Relaxed structures from a DFT study of interstitial H in amorphous In-Zn oxide (In:Zn = 1:1)

They can include metastable forms and reference structures, such as a clean host or a free molecule. Learned potentials proposed many of the starting structures, and made any amorphous part.

A periodic cell (In36O90Zn36), relaxed in r2SCAN:
162
Lattice="12.7732 0 0 0 12.7732 0 0 0 12.7732" pbc="T T T"
O 9.121 5.484 0.066
Zn 10.001 7.174 0.219
O 5.142 8.762 0.202
Zn 3.291 11.786 0.297
O 10.443 11.841 0.282
O 1.758 0.143 0.372
O 4.383 3.234 0.41
Zn 1.661 9.506 0.415
Zn 6.316 11.82 0.384
O 0.95 7.732 0.538
In 12.474 11.995 0.746
In 9.393 10.095 0.836
Zn 0.044 2.477 0.938
O 3.26 5.836 1.073
O 8.295 8.149 1.06
Zn 5.302 1.716 1.151
O 6.242 5.724 1.22
O 11.566 3.836 1.396
Zn 12.11 8.536 1.494
O 3.005 10.285 1.536
O 7.902 0.485 1.671
O 1.737 3.262 1.75
Zn 7.966 4.928 1.685
O 4.121 0.34 1.756
O 0.249 10.249 1.783
O 8.926 3.287 1.894
Zn 4.857 4.565 1.917
O 11.072 6.952 1.879
O 12.63 0.878 2.049
Zn 2.06 7.009 2.021
In 2.224 1.181 2.183
In 4.823 9.533 2.202
Zn 7.023 7.307 2.291
O 6.262 11.138 2.286
Zn 12.109 5.383 2.362
O 5.974 2.799 2.69
Zn 7.74 2.034 2.842
O 9.401 9.991 2.955
In 8.264 11.747 3.09
O 0.939 5.89 3.236
O 5.394 7.838 3.18
Zn 4.867 12.235 3.292
In 10.37 3.156 3.398
O 8.171 6.107 3.402
In 1.839 10.433 3.368
O 2.136 8.311 3.518
In 2.007 4.156 3.712
O 4.055 4.786 3.734
In 10.08 6.949 3.744
O 1.796 12.573 3.746
O 3.959 10.61 3.908
O 2.839 2.198 4.046
In 12.463 0.209 4.126
O 10.973 5.012 4.118
O 10.482 12.261 4.093
O 11.652 8.259 4.27
In 4.813 2.764 4.394
O 11.77 2.143 4.484
In 10.86 10.191 4.545
O 8.714 2.134 4.593
In 4.207 6.879 4.58
O 0.098 10.881 4.734
O 4.897 0.594 4.865
In 0.751 7.409 4.904
O 7.979 11.906 5.122
Zn 7.789 5.854 5.37
Zn 9.513 0.464 5.503
In 2.682 0.659 5.573
O 1.294 3.856 5.62
O 5.907 6.298 5.74
O 2.537 6.509 5.736
Zn 4.299 10.466 5.748
O 9.53 6.703 5.81
Zn 6.339 12.604 5.886
Zn 7.643 2.824 6.08
O 5.549 3.15 6.232
Zn 10.913 5.317 6.162
O 4.306 8.553 6.17
O 0.603 0.761 6.378
In 12.566 2.688 6.359
O 9.966 9.938 6.492
Zn 0.881 10.869 6.516
O 2.774 11.504 6.53
O 12.615 6.268 6.602
O 5.965 10.813 6.624
O 1.007 8.87 6.663
Zn 8.001 10.45 6.655
O 7.757 4.567 6.873
Zn 5.978 7.95 6.857
O 7.127 1.17 7.097
O 11.017 3.71 7.21
In 1.718 5.168 7.153
Zn 9.531 8.075 7.153
O 10.162 0.193 7.303
O 3.396 1.425 7.418
In 5.558 4.936 7.375
In 2.863 8.502 7.61
O 7.649 8.47 7.562
Zn 10.715 11.163 7.928
In 5.354 1.816 8.058
O 3.536 4.564 8.14
In 12.667 7.784 8.08
O 12.692 11.219 8.167
Zn 3.279 12.207 8.336
Zn 0.195 0.433 8.352
O 1.014 3.427 8.423
O 5.343 6.786 8.539
O 7.898 11.325 8.458
In 8.518 0.562 8.566
O 1.871 6.871 8.6
Zn 5.907 10.862 8.556
O 10.692 7.622 8.66
Zn 2.797 2.709 8.78
Zn 7.995 4.128 8.816
Zn 10.631 2.809 8.882
O 3.097 10.047 9.009
O 5.137 12.605 8.967
O 6.066 3.565 9.059
O 8.817 2.483 9.163
O 1.829 0.02 9.533
In 7.161 7.64 9.518
O 11.877 1.463 9.612
O 8.414 5.795 9.703
In 3.598 6.058 9.675
O 10.399 10.831 9.896
Zn 10.331 5.984 9.951
O 0.215 8.79 9.997
O 6.049 9.549 9.966
In 1.083 10.763 9.964
O 4.008 2.044 10.248
In 0.178 3.569 10.316
In 8.243 10.701 10.42
O 10.976 4.166 10.483
In 10.848 8.843 10.579
O 8.627 0.069 10.702
O 8.689 8.643 10.682
Zn 4.801 0.32 10.834
In 10.768 0.022 11.041
In 4.152 9.579 10.991
O 1.436 5.152 11.091
O 3.227 7.596 11.107
In 5.457 3.265 11.199
Zn 1.38 0.718 11.3
O 4.274 4.992 11.293
O 11.476 6.853 11.261
In 0.883 7.155 11.29
O 6.503 6.923 11.408
O 12.691 12.048 11.38
Zn 7.648 5.373 11.56
O 2.263 10.366 11.636
O 1.001 2.56 11.937
O 7.432 3.435 11.88
O 4.774 11.484 11.884
O 6.135 0.968 12.282
O 10.228 1.779 12.26
In 8.186 1.401 12.375
Zn 7.095 8.615 12.364
In 10.227 3.793 12.53
O 7.677 10.601 12.458
In 2.558 4.135 12.642
In 4.741 6.695 12.587
O 10.878 8.977 12.729
